Relaxed crystal structures

Sc6AsSe5 (C2/m), relaxed in r2SCAN+rVV10:
{"group": "C2/m", "cell": {"a": 6.664, "b": 11.566, "c": 6.684, "beta": 109.45}, "sites": [["Sc", "4i", 0.2408, 0, 0.7592], ["Sc", "8j", 0.2407, 0.1608, 0.241], ["As", "2a", 0, 0, 0], ["Se", "2d", 0, 0.5, 0.5], ["Se", "4g", 0, 0.3336, 0], ["Se", "4h", 0, 0.1697, 0.5]]}

HfAsSe (P4/nmm), relaxed in r2SCAN+rVV10:
{"group": "P4/nmm", "origin": 2, "cell": {"a": 3.83, "c": 7.892}, "sites": [["As", "2a", 0.75, 0.25, 0], ["Hf", "2c", 0.25, 0.25, 0.2546], ["Se", "2c", 0.25, 0.25, 0.6245]]}

Ta4AsSe (Pmma), relaxed in r2SCAN+rVV10:
{"group": "Pmma", "cell": {"a": 4.758, "b": 4.757, "c": 9.633}, "sites": [["Ta", "2e", 0.25, 0, 0.0799], ["Ta", "2f", 0.75, 0.5, 0.0795], ["Ta", "2e", 0.75, 0, 0.2539], ["Ta", "2f", 0.25, 0.5, 0.2541], ["As", "2e", 0.25, 0, 0.3734], ["Se", "2f", 0.75, 0.5, 0.3723]]}

Ta8As3Se (P4mm), relaxed in r2SCAN+rVV10:
{"group": "P4mm", "cell": {"a": 4.766, "c": 9.426}, "sites": [["Ta", "2c", 0.5, 0, 0.081], ["Ta", "1a", 0, 0, 0.2621], ["Ta", "1b", 0.5, 0.5, 0.2621], ["As", "2c", 0.5, 0, 0.3786], ["As", "1a", 0, 0, 0.6184], ["Se", "1b", 0.5, 0.5, 0.6214], ["Ta", "2c", 0.5, 0, 0.7388], ["Ta", "1a", 0, 0, 0.9189], ["Ta", "1b", 0.5, 0.5, 0.9196]]}

Ta4AsSe (P4mm), relaxed in r2SCAN+rVV10:
{"group": "P4mm", "cell": {"a": 3.364, "c": 9.655}, "sites": [["Ta", "1b", 0.5, 0.5, 0.08], ["Ta", "1a", 0, 0, 0.2555], ["As", "1b", 0.5, 0.5, 0.3707], ["Se", "1a", 0, 0, 0.6269], ["Ta", "1b", 0.5, 0.5, 0.7491], ["Ta", "1a", 0, 0, 0.9207]]}

Nb4AsSe (Pmma), relaxed in r2SCAN+rVV10:
{"group": "Pmma", "cell": {"a": 4.79, "b": 4.788, "c": 9.53}, "sites": [["Nb", "2e", 0.25, 0, 0.0806], ["Nb", "2f", 0.75, 0.5, 0.0801], ["Nb", "2e", 0.75, 0, 0.2604], ["Nb", "2f", 0.25, 0.5, 0.2605], ["As", "2e", 0.25, 0, 0.377], ["Se", "2f", 0.75, 0.5, 0.3742]]}

Ta3AsSe (I4mm), relaxed in r2SCAN+rVV10:
{"group": "I4mm", "cell": {"a": 3.371, "c": 16.093}, "sites": [["Ta", "2a", 0, 0, 0], ["Ta", "2a", 0, 0, 0.6017], ["Ta", "2a", 0, 0, 0.3993], ["As", "2a", 0, 0, 0.1729], ["Se", "2a", 0, 0, 0.8263]]}

Ta10As3Se2 (Cmme), relaxed in r2SCAN+rVV10:
{"group": "Cmme", "cell": {"a": 23.799, "b": 4.76, "c": 9.563}, "sites": [["Ta", "4g", 0, 0.25, 0.0801], ["Ta", "8n", 0.2001, 0.25, 0.0803], ["Ta", "8n", 0.3998, 0.25, 0.0799], ["Ta", "4g", 0, 0.25, 0.7445], ["Ta", "8n", 0.2005, 0.25, 0.7416], ["Ta", "8n", 0.3999, 0.25, 0.7442], ["As", "4g", 0, 0.25, 0.3748], ["As", "8n", 0.2001, 0.25, 0.3762], ["Se", "8n", 0.4002, 0.25, 0.374]]}

Ta10As3Se2 (Cmme), relaxed in r2SCAN:
{"group": "Cmme", "cell": {"a": 23.845, "b": 4.771, "c": 9.829}, "sites": [["Ta", "4g", 0, 0.25, 0.0784], ["Ta", "8n", 0.2001, 0.25, 0.0786], ["Ta", "8n", 0.3997, 0.25, 0.0782], ["Ta", "4g", 0, 0.25, 0.7519], ["Ta", "8n", 0.2005, 0.25, 0.7495], ["Ta", "8n", 0.3999, 0.25, 0.7514], ["As", "4g", 0, 0.25, 0.3657], ["As", "8n", 0.2, 0.25, 0.3666], ["Se", "8n", 0.4002, 0.25, 0.3658]]}

Ta18As5Se4 (P4/nmm), relaxed in r2SCAN+rVV10:
{"group": "P4/nmm", "origin": 2, "cell": {"a": 10.092, "c": 9.612}, "sites": [["Ta", "2c", 0.25, 0.25, 0.0817], ["Ta", "8i", 0.25, 0.5835, 0.0801], ["Ta", "8j", 0.5836, 0.5836, 0.0792], ["Ta", "2c", 0.25, 0.25, 0.7452], ["Ta", "8i", 0.25, 0.5818, 0.7462], ["Ta", "8j", 0.5834, 0.5834, 0.7438], ["As", "2c", 0.25, 0.25, 0.3759], ["Se", "8i", 0.25, 0.5836, 0.3733], ["As", "8j", 0.5836, 0.5836, 0.3733]]}

Ta37As5Se12 (P4mm), relaxed in r2SCAN+rVV10:
{"group": "P4mm", "cell": {"a": 10.088, "c": 9.646}, "sites": [["Ta", "1a", 0, 0, 0.083], ["Ta", "4e", 0.3338, 0, 0.0783], ["Ta", "4d", 0.3325, 0.3325, 0.0792], ["Ta", "4d", 0.1646, 0.1646, 0.2532], ["Ta", "4f", 0.1649, 0.5, 0.2495], ["Ta", "1b", 0.5, 0.5, 0.2453], ["Ta", "1a", 0, 0, 0.4231], ["Se", "4e", 0.3323, 0, 0.3722], ["Se", "4d", 0.3336, 0.3336, 0.3702], ["As", "4d", 0.1638, 0.1638, 0.6224], ["Se", "4f", 0.1667, 0.5, 0.6275], ["As", "1b", 0.5, 0.5, 0.6296], ["Ta", "1a", 0, 0, 0.7501], ["Ta", "4e", 0.3322, 0, 0.7467], ["Ta", "4d", 0.3319, 0.3319, 0.7457], ["Ta", "4d", 0.1667, 0.1667, 0.9185], ["Ta", "4f", 0.1662, 0.5, 0.9192], ["Ta", "1b", 0.5, 0.5, 0.9189]]}

Ta49As6Se17 (Pmm2), relaxed in r2SCAN+rVV10:
{"group": "Pmm2", "cell": {"a": 9.51, "b": 14.26, "c": 9.757}, "sites": [["Ta", "1a", 0, 0, 0.083], ["Ta", "1c", 0.5, 0, 0.0816], ["Ta", "2g", 0, 0.3318, 0.0819], ["Ta", "2h", 0.5, 0.3335, 0.0807], ["Ta", "4i", 0.2514, 0.1667, 0.08], ["Ta", "2f", 0.2495, 0.5, 0.0807], ["Ta", "2e", 0.2468, 0, 0.2511], ["Ta", "2g", 0, 0.1643, 0.2518], ["Ta", "4i", 0.2519, 0.3326, 0.2505], ["Ta", "1b", 0, 0.5, 0.2463], ["Ta", "2h", 0.5, 0.1681, 0.2509], ["Ta", "1d", 0.5, 0.5, 0.2513], ["Ta", "1a", 0, 0, 0.414], ["Se", "1c", 0.5, 0, 0.3704], ["Se", "2g", 0, 0.3334, 0.3704], ["As", "2h", 0.5, 0.3336, 0.3713], ["Se", "4i", 0.2488, 0.1655, 0.3703], ["Se", "2f", 0.2493, 0.5, 0.3692], ["As", "2e", 0.2465, 0, 0.6288], ["As", "2g", 0, 0.1644, 0.6294], ["Se", "4i", 0.2501, 0.3338, 0.6341], ["Se", "1b", 0, 0.5, 0.6369], ["Se", "2h", 0.5, 0.1672, 0.6321], ["Se", "1d", 0.5, 0.5, 0.6343], ["Ta", "1a", 0, 0, 0.7537], ["Ta", "1c", 0.5, 0, 0.7491], ["Ta", "2g", 0, 0.3307, 0.7549], ["Ta", "2h", 0.5, 0.3331, 0.7546], ["Ta", "4i", 0.2498, 0.1659, 0.7518], ["Ta", "2f", 0.2507, 0.5, 0.7576], ["Ta", "2e", 0.2508, 0, 0.9214], ["Ta", "2g", 0, 0.1664, 0.9222], ["Ta", "4i", 0.2498, 0.3325, 0.9235], ["Ta", "1b", 0, 0.5, 0.924], ["Ta", "2h", 0.5, 0.1659, 0.9222], ["Ta", "1d", 0.5, 0.5, 0.9243]]}

Ta (Im-3m), relaxed in r2SCAN+rVV10:
{"group": "Im-3m", "cell": {"a": 3.295}, "sites": [["Ta", "2a", 0, 0, 0]]}

Ta49As6Se17 (Pm), relaxed in r2SCAN+rVV10:
{"group": "Pm", "cell": {"a": 9.518, "b": 14.229, "c": 9.762, "beta": 90.32}, "sites": [["Ta", "1a", 0.05, 0, 0.422], ["Ta", "1a", -0.0127, 0, 0.0757], ["Ta", "1a", 0.4909, 0, 0.0698], ["Ta", "2c", -0.0164, 0.3317, 0.0712], ["Ta", "2c", 0.483, 0.3328, 0.0712], ["Ta", "2c", 0.2351, 0.1676, 0.0689], ["Ta", "2c", 0.7356, 0.1657, 0.0721], ["Ta", "1b", 0.2323, 0.5, 0.0714], ["Ta", "1b", 0.7339, 0.5, 0.0702], ["Ta", "1a", 0.248, 0, 0.2266], ["Ta", "1a", 0.7492, 0, 0.2494], ["Ta", "2c", -0.0144, 0.1642, 0.244], ["Ta", "2c", 0.2321, 0.3299, 0.2415], ["Ta", "2c", 0.7317, 0.3329, 0.2384], ["Ta", "1b", -0.0175, 0.5, 0.2364], ["Ta", "2c", 0.4836, 0.1664, 0.2409], ["Ta", "1b", 0.4822, 0.5, 0.2385], ["Se", "1a", 0.4936, 0, 0.3593], ["Se", "2c", -0.017, 0.3334, 0.3601], ["Se", "2c", 0.4822, 0.3332, 0.3611], ["As", "2c", 0.2306, 0.1585, 0.3617], ["Se", "2c", 0.7365, 0.1669, 0.3616], ["Se", "1b", 0.233, 0.5, 0.3585], ["Se", "1b", 0.7326, 0.5, 0.3594], ["As", "1a", 0.2368, 0, 0.6256], ["As", "1a", 0.7359, 0, 0.6197], ["As", "2c", -0.0193, 0.1623, 0.6158], ["Se", "2c", 0.2327, 0.3339, 0.6227], ["Se", "2c", 0.7322, 0.334, 0.6242], ["Se", "1b", -0.0178, 0.5, 0.6255], ["Se", "2c", 0.4833, 0.1678, 0.623], ["Se", "1b", 0.4822, 0.5, 0.6255], ["Ta", "1a", -0.0175, 0, 0.7431], ["Ta", "1a", 0.4858, 0, 0.74], ["Ta", "2c", -0.0171, 0.3302, 0.7421], ["Ta", "2c", 0.483, 0.3334, 0.7468], ["Ta", "2c", 0.2324, 0.167, 0.7404], ["Ta", "2c", 0.734, 0.1657, 0.7432], ["Ta", "1b", 0.2324, 0.5, 0.7479], ["Ta", "1b", 0.7326, 0.5, 0.7472], ["Ta", "1a", 0.2345, 0, 0.9112], ["Ta", "1a", 0.7357, 0, 0.9137], ["Ta", "2c", -0.0162, 0.1659, 0.9117], ["Ta", "2c", 0.2325, 0.3327, 0.913], ["Ta", "2c", 0.7337, 0.3323, 0.9137], ["Ta", "1b", -0.0169, 0.5, 0.9135], ["Ta", "2c", 0.4846, 0.1662, 0.9125], ["Ta", "1b", 0.4824, 0.5, 0.915]]}

Ta49As6Se17 (P1), relaxed in r2SCAN+rVV10:
{"group": "P1", "cell": {"a": 9.494, "b": 14.257, "c": 9.818, "alpha": 90.63, "beta": 90.54, "gamma": 89.91}, "sites": [["Ta", "1a", 0, 0, 0.085], ["Ta", "1a", 0.5002, -0.0013, 0.083], ["Ta", "1a", -0.0012, 0.3339, 0.081], ["Ta", "1a", -0.0015, 0.6688, 0.0866], ["Ta", "1a", 0.4989, 0.3313, 0.0844], ["Ta", "1a", 0.4987, 0.6665, 0.0861], ["Ta", "1a", 0.2522, 0.166, 0.0798], ["Ta", "1a", 0.7475, 0.1648, 0.0816], ["Ta", "1a", 0.2483, 0.8336, 0.0841], ["Ta", "1a", 0.7495, 0.834, 0.0844], ["Ta", "1a", 0.2481, 0.4998, 0.0858], ["Ta", "1a", 0.7492, 0.4994, 0.0858], ["Ta", "1a", 0.2534, 0.0011, 0.2491], ["Ta", "1a", 0.7564, -0.0001, 0.2529], ["Ta", "1a", 0.0022, 0.1735, 0.2386], ["Ta", "1a", 0.0005, 0.8406, 0.2587], ["Ta", "1a", 0.2497, 0.3323, 0.252], ["Ta", "1a", 0.7492, 0.3312, 0.2531], ["Ta", "1a", 0.2504, 0.6682, 0.254], ["Ta", "1a", 0.7486, 0.6678, 0.2543], ["Ta", "1a", -0.0008, 0.5018, 0.2514], ["Ta", "1a", 0.5013, 0.1652, 0.2548], ["Ta", "1a", 0.4993, 0.8325, 0.2553], ["Ta", "1a", 0.4996, 0.4986, 0.2524], ["Ta", "1a", 0.0247, 0.036, 0.4234], ["Se", "1a", 0.504, 0.0004, 0.3707], ["Se", "1a", 0.0007, 0.337, 0.3705], ["Se", "1a", 0.0003, 0.6686, 0.3724], ["Se", "1a", 0.5007, 0.3323, 0.3733], ["Se", "1a", 0.4999, 0.6657, 0.3744], ["As", "1a", 0.2427, 0.1641, 0.3712], ["As", "1a", 0.7636, 0.163, 0.3716], ["As", "1a", 0.2484, 0.8369, 0.3721], ["As", "1a", 0.7524, 0.8352, 0.3717], ["Se", "1a", 0.2506, 0.5007, 0.3733], ["Se", "1a", 0.7499, 0.5004, 0.3737], ["As", "1a", 0.2406, -0.0056, 0.629], ["Se", "1a", 0.7478, -0.0045, 0.6332], ["As", "1a", -0.0077, 0.1626, 0.6344], ["Se", "1a", -0.0053, 0.8301, 0.6361], ["Se", "1a", 0.2462, 0.3306, 0.6381], ["Se", "1a", 0.7447, 0.3311, 0.6388], ["Se", "1a", 0.2456, 0.663, 0.6417], ["Se", "1a", 0.7462, 0.6632, 0.6415], ["Se", "1a", -0.004, 0.4975, 0.6414], ["Se", "1a", 0.495, 0.1637, 0.6348], ["Se", "1a", 0.496, 0.8295, 0.6379], ["Se", "1a", 0.4959, 0.4976, 0.6424], ["Ta", "1a", -0.004, -0.0035, 0.7549], ["Ta", "1a", 0.4927, -0.0028, 0.7539], ["Ta", "1a", -0.0035, 0.3291, 0.7562], ["Ta", "1a", -0.0035, 0.6646, 0.7644], ["Ta", "1a", 0.4966, 0.3305, 0.761], ["Ta", "1a", 0.4971, 0.665, 0.764], ["Ta", "1a", 0.245, 0.1626, 0.753], ["Ta", "1a", 0.7452, 0.1634, 0.7557], ["Ta", "1a", 0.2459, 0.8316, 0.7574], ["Ta", "1a", 0.7463, 0.8317, 0.76], ["Ta", "1a", 0.247, 0.497, 0.7644], ["Ta", "1a", 0.7467, 0.4975, 0.7639], ["Ta", "1a", 0.2477, -0.0016, 0.9229], ["Ta", "1a", 0.7472, -0.0016, 0.9245], ["Ta", "1a", -0.0021, 0.1647, 0.9227], ["Ta", "1a", -0.0022, 0.8321, 0.9271], ["Ta", "1a", 0.2479, 0.3312, 0.9259], ["Ta", "1a", 0.7475, 0.3313, 0.9269], ["Ta", "1a", 0.2475, 0.6657, 0.9297], ["Ta", "1a", 0.7477, 0.6655, 0.93], ["Ta", "1a", -0.0023, 0.4989, 0.9288], ["Ta", "1a", 0.4976, 0.1642, 0.9243], ["Ta", "1a", 0.4973, 0.8322, 0.9271], ["Ta", "1a", 0.4977, 0.4983, 0.9303]]}
